Relaxed surfaces of MgBiSbO6 (P42nm)

Miller indices refer to the conventional cell with roughly a = 4.7 Å, c = 9.5 Å. A slab's termination, or an adsorbate's site, needn't be the most stable one. Unless it was free, the lattice is the bulk crystal's, which may come from another functional.

A (110) slab (8 Bi, 8 Mg, 48 O and 8 Sb atoms), relaxed in r2SCAN+rVV10:
72
Lattice="6.7036 0 0 0 9.4982 0 0 0 27.2366" pbc="T T F"
O 0 0.101 7.118
O 0 6.363 7.15
O 0 3.125 7.239
Mg 0 4.767 8.348
Bi 0 7.921 8.349
Sb 0 1.627 8.356
O 2.058 1.566 8.442
O 4.646 1.566 8.442
O 2.083 4.887 8.444
O 4.62 4.887 8.444
O 2.141 7.868 8.489
O 4.562 7.868 8.489
Bi 3.352 3.17 8.691
Mg 3.352 9.497 8.735
Sb 3.352 6.383 8.797
O 0 0.103 9.72
O 0 3.118 9.778
O 0 6.365 9.891
O 3.352 0.077 10.726
O 3.352 3.154 10.729
O 3.352 6.325 10.699
Mg 0 0.03 11.787
Bi 0 3.178 11.844
Sb 0 6.355 11.838
O 1.377 1.579 11.913
O 5.327 1.579 11.913
O 1.307 4.847 11.92
O 5.397 4.847 11.92
O 1.272 7.897 11.927
O 5.432 7.897 11.927
Sb 3.352 1.608 12.022
Mg 3.352 4.765 12.067
Bi 3.352 7.948 12.094
O 3.352 0.12 13.342
O 3.352 3.126 13.272
O 3.352 6.334 13.386
O 0 0.12 13.894
O 0 6.334 13.851
O 0 3.126 13.964
Bi 0 7.948 15.142
Sb 0 1.608 15.215
Mg 0 4.765 15.169
O 1.975 1.579 15.324
O 4.729 1.579 15.324
O 2.045 4.847 15.316
O 4.659 4.847 15.316
O 2.08 7.897 15.31
O 4.623 7.897 15.31
Mg 3.352 0.03 15.449
Bi 3.352 3.178 15.392
Sb 3.352 6.355 15.399
O 0 0.077 16.511
O 0 3.154 16.508
O 0 6.325 16.537
O 3.352 6.365 17.346
O 3.352 0.103 17.517
O 3.352 3.118 17.459
Sb 0 6.383 18.44
Bi 0 3.17 18.545
Mg 0 9.497 18.501
O 1.21 7.868 18.748
O 5.493 7.868 18.748
O 1.294 1.566 18.795
O 5.409 1.566 18.795
O 1.268 4.887 18.792
O 5.435 4.887 18.792
Sb 3.352 1.627 18.88
Mg 3.352 4.767 18.889
Bi 3.352 7.921 18.888
O 3.352 3.125 19.998
O 3.352 0.101 20.118
O 3.352 6.363 20.087

A (100) slab (6 Bi, 6 Mg, 36 O and 6 Sb atoms), relaxed in r2SCAN+rVV10:
54
Lattice="4.7401 0 0 0 9.4982 0 0 0 28.2346" pbc="T T F"
O 1.72 6.395 7.048
O 1.485 0.109 7.18
O 1.67 3.059 7.159
Mg 2.282 4.746 8.109
Bi 2.288 7.925 8.147
Sb 2.214 1.621 8.214
O 3.387 0.121 8.919
O 3.359 3.106 8.997
O 3.452 6.355 9.045
O 0.975 1.561 9.695
O 0.951 4.842 9.658
O 0.933 7.913 9.706
Sb 4.732 6.366 10.539
Mg 4.691 0.019 10.569
Bi 4.69 3.192 10.577
O 3.783 7.889 11.406
O 3.701 1.576 11.496
O 3.775 4.872 11.456
O 1.389 0.093 12.045
O 1.352 6.344 11.99
O 1.422 3.141 12.058
Sb 2.332 1.607 12.935
Mg 2.338 4.778 12.928
Bi 2.34 7.931 12.928
O 3.269 0.095 13.839
O 3.25 3.137 13.798
O 3.315 6.342 13.874
O 0.945 1.593 14.361
O 0.899 4.844 14.396
O 0.88 7.886 14.437
Mg 4.708 0.029 15.306
Bi 4.71 3.182 15.307
Sb 4.702 6.356 15.299
O 3.722 1.595 16.244
O 3.759 4.842 16.19
O 3.792 7.89 16.177
O 1.331 6.326 16.739
O 1.405 0.123 16.779
O 1.413 3.14 16.829
Sb 2.362 1.617 17.696
Mg 2.321 4.768 17.666
Bi 2.32 7.941 17.658
O 3.303 3.164 18.528
O 3.345 6.31 18.539
O 3.321 0.093 18.576
O 1.082 1.606 19.19
O 0.989 7.855 19.238
O 1.017 4.871 19.316
Sb 4.584 6.37 20.02
Bi 4.658 3.175 20.088
Mg 4.653 9.496 20.125
O 3.855 4.858 21.054
O 4.04 7.808 21.076
O 4.09 1.646 21.186

A (211) slab (10 Bi, 10 Mg, 60 O and 10 Sb atoms), relaxed in r2SCAN+rVV10 with the first 39 atoms held:
90
Lattice="10.6153 0 0 4.2333 9.7172 0 0 0 25.7679" pbc="T T F"
Sb 2.498 4.693 10.831
O 10.893 7.824 10.775
Sb 9.922 9.551 10.831
O 4.746 1.588 10.902
O 8.417 6.269 11.052
O 10.054 1.849 11.368
O 3.109 6.487 11.441
Mg 5.331 3.458 11.52
Mg 12.755 8.317 11.52
O 7.456 0.369 11.553
O 11.35 5.013 11.704
O 2.148 0.655 12.066
Bi 8.154 2.229 12.207
O 6.043 5.273 12.169
Bi 4.963 7.087 12.207
O 3.469 3.835 12.331
O 3.969 8.928 12.281
O 9.276 9.146 12.67
O 8.776 4.121 12.844
Sb 10.997 0.99 12.9
Sb 7.806 5.849 12.9
O 6.863 7.603 12.971
O 6.3 2.567 13.121
O 12.17 7.863 13.437
O 11.608 2.784 13.51
Mg 10.638 4.614 13.589
O 9.573 6.383 13.622
Mg 7.447 9.473 13.589
O 9.234 1.31 13.773
O 4.265 6.67 14.135
O 3.926 1.571 14.238
Bi 2.846 3.385 14.276
O 12.467 5.226 14.35
Bi 10.27 8.243 14.276
O 1.352 0.132 14.4
O 7.16 5.443 14.739
O 6.66 0.419 14.913
Sb 5.689 2.146 14.969
Sb 13.113 7.005 14.969
O 14.401 9.321 7.211
O 6.398 2.921 7.647
O 5.038 6.863 7.608
O 6.247 7.789 7.765
Bi 12.269 9.584 7.931
Bi 5 4.594 7.953
O 8.835 1.773 8.528
O 9.316 6.821 8.543
Sb 4.596 8.534 8.729
Sb 7.803 3.42 8.843
O 6.888 5.169 8.773
O 6.296 0.316 9.084
O 1.144 0.604 9.139
O 9.598 4.009 9.314
O 12.228 5.489 9.269
Mg 7.467 7.056 9.371
Mg 10.594 2.264 9.486
O 13.425 8.659 9.553
O 4.273 4.332 9.939
O 1.897 2.898 10.046
Bi 10.297 5.962 10.039
O 8.103 8.992 10.024
Bi 2.857 1.065 10.234
O 5.548 7.636 10.219
O 7.125 3.077 10.605
O 4.759 3.94 14.911
O 8.391 8.616 15.168
Mg 8.544 0.95 15.588
O 7.493 2.614 15.615
O 10.037 4.113 15.556
O 13.693 8.851 15.659
Mg 5.26 5.714 15.767
O 11.332 7.406 15.872
O 2.07 2.954 16.131
Bi 4.98 9.443 16.317
Bi 8.085 4.449 16.416
O 3.401 6.264 16.479
O 6.013 7.591 16.56
O 10.282 1.438 16.675
O 4.982 1.923 16.758
O 8.661 6.395 17.003
Sb 7.898 8.2 16.984
Sb 11.013 3.425 17.216
O 6.279 4.774 17.239
O 2.622 0.173 17.278
Mg 3.196 2.088 17.527
Mg 10.505 6.878 17.603
O 11.451 5.21 17.79
O 9.185 3.526 17.967
O 9.389 8.558 18.059
O 1.506 2.557 18.529

A (001) slab (4 Bi, 4 Mg, 24 O and 4 Sb atoms), relaxed in r2SCAN+rVV10 with the first 18 atoms held:
36
Lattice="4.7401 0 0 0 4.7401 0 0 0 31.8621" pbc="T T F"
Mg 0 0 11.979
O 1.452 1.452 12.05
O 3.288 3.288 12.05
O 3.778 0.962 13.543
O 0.962 3.778 13.543
Sb 2.37 2.37 13.562
Bi 0 0 15.134
O 1.479 1.479 15.092
O 3.261 3.261 15.092
Mg 2.37 2.37 16.728
O 3.822 0.918 16.799
O 0.918 3.822 16.799
Sb 0 0 18.311
O 1.408 1.408 18.292
O 3.332 3.332 18.292
O 3.849 0.891 19.841
O 0.891 3.849 19.841
Bi 2.37 2.37 19.883
O 3.769 0.971 7.332
O 0.971 3.769 7.332
Mg 2.37 2.37 7.369
Sb 0 0 8.7
O 1.402 1.402 8.795
O 3.338 3.338 8.795
O 3.853 0.887 10.317
O 0.887 3.853 10.317
Bi 2.37 2.37 10.397
Mg 0 0 21.46
O 1.452 1.452 21.55
O 3.288 3.288 21.55
O 3.778 0.962 23.014
O 0.962 3.778 23.014
Sb 2.37 2.37 23.073
Bi 0 0 24.576
O 1.522 1.522 24.665
O 3.218 3.218 24.665

A (110) slab (12 Bi, 12 Mg, 72 O and 12 Sb atoms), relaxed in r2SCAN+rVV10 with the first 36 atoms held:
108
Lattice="6.7036 0 0 0 9.4982 0 0 0 33.9402" pbc="T T F"
O 0 6.339 13.934
O 0 0.097 13.996
O 0 3.139 14.034
Mg 3.352 0.026 15.294
Sb 0 1.609 15.294
O 1.991 1.59 15.294
O 4.712 1.59 15.294
Bi 3.352 3.181 15.294
Mg 0 4.775 15.294
O 2.053 4.846 15.294
O 4.65 4.846 15.294
Sb 3.352 6.358 15.294
Bi 0 7.93 15.294
O 2.091 7.888 15.294
O 4.612 7.888 15.294
O 0 0.097 16.593
O 0 3.139 16.555
O 0 6.339 16.655
O 3.352 0.097 17.347
O 3.352 6.339 17.285
O 3.352 3.139 17.385
Mg 0 0.026 18.646
O 1.361 1.59 18.646
Sb 3.352 1.609 18.646
O 5.343 1.59 18.646
Bi 0 3.181 18.646
O 1.299 4.846 18.646
Mg 3.352 4.775 18.646
O 5.405 4.846 18.646
Sb 0 6.358 18.646
O 1.261 7.888 18.646
Bi 3.352 7.93 18.646
O 5.443 7.888 18.646
O 3.352 0.097 19.945
O 3.352 3.139 19.907
O 3.352 6.339 20.007
O 0 0.093 7.171
O 0 6.36 7.208
O 0 3.124 7.287
Sb 0 1.624 8.404
O 2.057 1.559 8.436
O 4.647 1.559 8.436
Mg 0 4.763 8.407
O 2.081 4.887 8.422
O 4.622 4.887 8.422
Bi 0 7.918 8.412
O 2.143 7.868 8.477
O 4.56 7.868 8.477
Bi 3.352 3.166 8.653
Mg 3.352 9.495 8.691
Sb 3.352 6.379 8.76
O 0 0.103 9.774
O 0 3.113 9.831
O 0 6.365 9.951
O 3.352 0.08 10.678
O 3.352 3.151 10.691
O 3.352 6.32 10.663
Mg 0 0.029 11.871
O 1.379 1.574 11.935
O 5.325 1.574 11.935
Bi 0 3.179 11.909
Sb 0 6.355 11.915
Sb 3.352 1.606 11.971
O 1.308 4.849 11.954
Mg 3.352 4.764 12.01
O 5.395 4.849 11.954
O 1.274 7.899 11.952
Bi 3.352 7.948 12.032
O 5.429 7.899 11.952
O 3.352 3.135 13.21
O 3.352 0.114 13.28
O 3.352 6.33 13.32
O 0 6.33 20.62
O 0 0.114 20.661
O 0 3.135 20.731
Mg 0 4.764 21.93
Bi 0 7.948 21.908
Sb 0 1.606 21.97
O 1.973 1.574 22.005
O 4.73 1.574 22.005
Bi 3.352 3.179 22.031
O 2.043 4.849 21.987
O 4.66 4.849 21.987
Sb 3.352 6.355 22.025
O 2.077 7.899 21.989
O 4.626 7.899 21.989
Mg 3.352 0.029 22.069
O 0 3.151 23.249
O 0 0.08 23.262
O 0 6.32 23.277
O 3.352 6.365 23.989
O 3.352 3.113 24.109
O 3.352 0.103 24.166
Sb 0 6.379 25.18
Mg 0 9.495 25.249
Bi 0 3.166 25.288
O 1.295 1.559 25.504
Sb 3.352 1.624 25.536
O 5.409 1.559 25.504
Mg 3.352 4.763 25.533
O 1.27 4.887 25.519
O 5.433 4.887 25.519
O 1.209 7.868 25.463
Bi 3.352 7.918 25.528
O 5.495 7.868 25.463
O 3.352 3.124 26.653
O 3.352 6.36 26.733
O 3.352 0.093 26.769
